Relaxed structures from a DFT study of an O vacancy near the interface of Si4O5N2 on Si(001)

They can include metastable forms and reference structures, such as a clean host or a free molecule. Learned potentials proposed many of the starting structures, and made any amorphous part.

A reaction's end (ClH7N22O53Si154), relaxed in HSE06:
237
Lattice="11.5491 0 0 0 11.5491 0 -0.5436 -0.5228 28.8671" pbc="T T T"
O 10.903 7.303 0.154
O 3.3 11.321 0.336
O 0.388 11.351 0.313
Si 10.296 11.422 0.505
Si 2.19 3.567 0.641
Si 9.289 3.844 0.577
O 5.152 6.035 0.6
Si 4.941 11.257 0.623
Si 4.573 7.543 0.665
Si 5.18 3.298 0.815
Si 9.463 7.453 0.994
Si 2.275 7.581 1.03
Si 1.842 11.35 1.124
Si 9.566 1.79 1.817
O 5.561 8.078 1.843
Si 5.467 5.24 2.038
Si 1.798 5.518 2.03
Si 9.556 9.579 1.962
Si 5.485 1.467 2.121
Si 1.844 1.831 2.223
Si 9.372 5.521 2.227
Si 5.538 9.667 2.286
Si 1.822 9.421 2.381
Si 7.586 1.715 3.256
Si 11.363 1.855 3.407
Si 11.404 5.549 3.42
Si 7.388 5.597 3.42
Si 7.621 9.647 3.387
Si 3.652 5.554 3.509
Si 11.344 9.445 3.51
Si 3.704 1.721 3.622
Si 3.696 9.563 3.738
Si 7.506 3.638 4.73
Si 7.506 7.602 4.7
Si 7.594 -0.072 4.812
Si 11.367 7.485 4.802
Si 11.379 11.439 4.77
Si 3.715 3.676 4.914
Si 11.39 3.695 4.854
Si 3.71 7.506 4.868
Si 3.657 11.445 5.047
Si 9.421 7.513 6.121
Si 1.76 3.67 6.229
Si 5.661 3.655 6.216
Si 9.428 3.685 6.153
Si 1.748 7.519 6.176
Si 5.653 7.541 6.178
Si 1.681 11.422 6.242
Si 5.675 11.417 6.219
Si 9.496 11.427 6.175
Si 5.67 5.612 7.547
Si 9.44 5.613 7.527
Si 1.729 9.46 7.518
Si 5.637 9.465 7.54
Si 9.471 9.458 7.486
Si 1.744 1.765 7.601
Si 5.655 1.752 7.599
Si 9.483 1.772 7.55
Si 1.764 5.614 7.568
Si 3.698 1.732 8.911
Si 7.584 1.731 8.935
Si -0.164 1.759 8.944
Si 3.718 5.615 8.905
Si 7.561 5.61 8.938
Si 11.375 5.615 8.914
Si -0.168 9.463 8.885
Si 3.668 9.476 8.854
Si 7.57 9.46 8.881
Si 3.71 3.657 10.246
Si 3.685 7.579 10.24
Si -0.15 -0.186 10.29
Si -0.145 3.676 10.275
Si 7.583 3.658 10.259
Si -0.145 7.57 10.26
Si 7.571 7.564 10.265
Si 7.571 11.345 10.294
Si 3.683 11.355 10.269
Si 5.611 -0.203 11.618
Si 1.793 3.636 11.62
Si 5.648 3.632 11.578
Si 9.491 3.64 11.625
Si 1.775 7.537 11.645
Si 5.617 7.637 11.58
Si 9.5 7.594 11.624
Si 1.781 -0.2 11.667
Si 9.494 -0.204 11.672
Si 5.617 5.643 12.765
Si 9.566 5.619 12.859
Si 1.768 1.725 13.033
Si 5.613 1.706 12.966
Si 9.461 1.722 13.016
Si 1.799 5.562 12.951
Si 1.815 9.438 13.069
Si 5.655 9.499 13.083
Si 9.503 9.457 13.102
Si 7.568 5.76 13.998
Si 3.79 5.575 14.213
Si -0.132 5.471 14.309
Si -0.181 1.652 14.39
Si 3.725 1.72 14.369
Si 7.51 1.709 14.355
Si -0.096 9.366 14.464
Si 3.738 9.435 14.477
Si 7.583 9.622 14.505
Si 7.361 3.852 15.246
Si 7.579 7.53 15.541
Si 3.701 3.694 15.656
Si 0.001 7.351 15.723
Si 3.843 7.403 15.71
Si -0.178 -0.249 15.814
Si 3.729 -0.147 15.808
Si -0.293 3.551 15.754
Si 7.62 -0.006 16.05
Si 9.074 3.873 16.734
Si 5.654 4.433 16.754
Si 1.98 6.46 16.791
Si 9.506 7.088 16.78
Si 1.723 4.085 16.883
Si 5.831 6.776 16.891
Si 1.745 0.159 17.039
H 1.756 1.653 16.953
Si 5.563 -0.007 17.307
N 9.287 5.436 17.413
Si 9.67 -0.015 17.474
O 8.309 2.762 17.745
O 5.324 10.175 18.232
O 6.067 3.975 18.308
N 5.629 1.395 18.398
O 1.883 3.571 18.436
O 6.319 6.994 18.444
N 9.707 7.665 18.422
H 1.075 8.283 18.396
O 9.421 10.262 18.447
O 10.234 1.133 18.536
Si 6.908 2.614 18.575
Cl 3.028 6.237 18.655
Si 9.654 6.035 18.952
Si 1.798 0.055 19.408
O 11.101 5.517 19.445
Si 9.327 8.98 19.426
O 3.262 8.866 19.538
N 3.524 0.016 19.601
Si 4.359 10.049 19.555
Si 1.662 8.556 19.719
Si 4.513 1.422 19.764
Si 7.104 7.085 19.861
Si 10.818 1.391 20.05
N 0.991 1.56 19.989
Si 1.881 3.104 19.988
N 7.742 8.695 20.019
O 7.411 2.319 20.072
N 8.446 5.946 20.129
N 1.121 10.173 20.164
N 3.447 2.613 20.545
O 1.202 7.27 20.694
O 7.487 -0.282 20.825
Si 0.407 5.799 20.794
O 10.313 9.126 20.755
O 5.335 9.746 20.81
O 10.105 2.589 20.886
O 1.319 4.404 20.89
H 6.08 6.849 20.883
O 10.496 0.104 20.965
Si 6.939 9.767 21.072
Si 7.015 1.222 21.219
Si -0.204 10.314 21.233
N 5.336 1.257 21.311
Si 8.98 5.679 21.737
Si 3.846 1.688 22.046
N 10.716 5.908 22.024
H 2.861 0.603 22.058
O 8.593 4.195 22.248
Si 9.219 2.711 22.265
O 7.959 1.696 22.438
O 8.055 6.731 22.546
O 7.241 9.291 22.603
O 0.402 10.449 22.736
Si 7.183 7.839 23.316
O 5.602 7.436 23.37
O 3.936 2.081 23.629
O 10.138 2.444 23.559
H 1.232 4.76 23.723
Si 10.936 6.196 23.712
O 10.79 7.776 24.083
Si 0.965 10.943 24.197
O 2.481 -0.018 24.343
H 7.059 4.41 24.333
N 0.83 5.483 24.303
O 3.205 8.11 24.344
O 9.617 5.576 24.442
O 0.043 0.608 24.71
Si 4.682 7.528 24.695
Si 3.564 1.073 24.892
N 7.8 7.776 24.914
Si 10.443 1.702 24.959
N 0.864 9.519 25.139
N 7.093 4.981 25.164
Si 8.361 6.121 25.308
O 4.882 0.282 25.407
O 4.586 6.048 25.384
Si 10.893 8.785 25.352
O 9.768 9.936 25.446
Si 2.176 8.524 25.547
O 9.171 0.941 25.61
N 5.353 8.636 25.827
O 10.928 2.834 25.989
Si 1.327 5.569 25.955
Si 7.032 8.852 26.038
N 7.247 10.571 26.03
O 3.028 1.987 26.112
Si 5.724 5.168 26.168
O 1.782 7.097 26.206
Si 8.876 11.034 26.254
O 2.46 4.495 26.385
Si 5.897 -0.066 26.642
O 10.873 7.944 26.726
O 2.939 9.386 26.666
N 5.088 3.698 26.793
N 8.859 6.191 26.929
Si 3.392 3.315 27.001
N -0.012 5.281 27.004
Si 4.433 9.113 27.181
O 6.446 1.314 27.287
Si -0.419 3.649 27.357
O 6.29 6.047 27.42
Si 10.447 6.538 27.418
O 7.433 8.399 27.55
O 9.212 11.026 27.845
Si 6.062 2.767 27.921
Si 7.62 6.817 27.939
N 5.078 10.553 27.878
O 0.707 2.86 28.193
O 4.359 7.91 28.239
O 9.886 3.637 28.353
O 7.428 3.423 28.481
H 1.213 7.286 28.539
N 3.18 3.004 28.715
